Relaxed structures: ScOBr on SiH

In the stack, the two sheets are strained by up to about 3% to share a cell.

The stack (Br20H22O20Sc20Si22), relaxed in r2SCAN+rVV10:
104
Lattice="10.4147 0 0 0.9938 13.5506 0 0 0 26.2582" pbc="T T F"
H 0.005 0.001 6.999
H 6.724 1.233 7.001
H 3.026 2.465 7
H 9.744 3.696 7
H 6.047 4.928 7
H 2.35 6.159 6.999
H 9.069 7.392 6.998
H 5.371 8.623 6.998
H 1.676 9.856 6.998
H 8.392 11.088 6.999
H 4.697 12.32 6.999
Si 0.015 0.002 8.492
Si 6.733 1.235 8.494
Si 3.035 2.466 8.492
Si 9.754 3.698 8.493
Si 6.058 4.931 8.492
Si 2.359 6.161 8.492
Si 9.079 7.395 8.489
Si 5.38 8.624 8.49
Si 1.685 9.858 8.489
Si 8.402 11.088 8.491
Si 4.706 12.321 8.491
Si 2.225 0.407 9.22
Si 8.942 1.639 9.224
Si 5.245 2.873 9.222
Si 1.549 4.103 9.224
Si 8.267 5.337 9.218
Si 4.569 6.567 9.22
Si 0.873 7.801 9.216
Si 7.589 9.03 9.214
Si 3.895 10.264 9.216
Si 10.612 11.492 9.215
Si 6.916 12.726 9.22
H 2.237 0.406 10.711
H 8.953 1.641 10.717
H 5.255 2.874 10.714
H 1.557 4.106 10.716
H 8.274 5.342 10.709
H 4.575 6.568 10.712
H 0.883 7.807 10.705
H 7.596 9.029 10.704
H 3.909 10.268 10.706
H 10.622 11.49 10.704
H 6.929 12.729 10.713
Br 1.447 1.529 13.449
Br 6.658 1.522 13.443
Br 3.733 4.237 13.442
Br 8.943 4.229 13.449
Br 6.02 6.948 13.445
Br 5.365 12.363 13.444
Br 0.807 6.938 13.456
Br 3.081 9.651 13.452
Br 8.301 9.661 13.453
Br 10.577 12.373 13.456
Sc 0.312 0.171 15.431
Sc 5.519 0.17 15.427
Sc 2.59 2.88 15.429
Sc 7.797 2.879 15.429
Sc 4.876 5.591 15.429
Sc 10.083 5.59 15.432
Sc 1.945 8.301 15.432
Sc 7.153 8.301 15.43
Sc 4.229 11.011 15.43
Sc 9.437 11.011 15.432
O 4.055 1.524 16.063
O 9.262 1.525 16.064
O 1.13 4.235 16.065
O 6.336 4.235 16.065
O 3.411 6.946 16.063
O 8.618 6.946 16.064
O 5.692 9.655 16.063
O 10.899 9.655 16.064
O 2.767 12.365 16.063
O 7.973 12.366 16.063
O 1.452 1.525 16.64
O 6.658 1.524 16.639
O 3.733 4.236 16.638
O 8.939 4.235 16.64
O 0.806 6.945 16.641
O 6.014 6.946 16.639
O 3.089 9.656 16.64
O 8.296 9.656 16.64
O 5.371 12.365 16.639
O 10.579 12.365 16.641
Sc 2.915 0.17 17.273
Sc 8.122 0.169 17.273
Sc 5.193 2.88 17.274
Sc 10.401 2.88 17.274
Sc 2.272 5.591 17.274
Sc 7.479 5.591 17.274
Sc 4.55 8.301 17.274
Sc 9.757 8.301 17.274
Sc 1.626 11.011 17.274
Sc 6.833 11.01 17.274
Br 4.054 1.524 19.254
Br 9.262 1.524 19.254
Br 1.129 4.235 19.253
Br 6.336 4.235 19.253
Br 3.411 6.947 19.254
Br 8.618 6.947 19.254
Br 5.692 9.657 19.253
Br 10.899 9.657 19.253
Br 2.767 12.365 19.253
Br 7.974 12.365 19.253
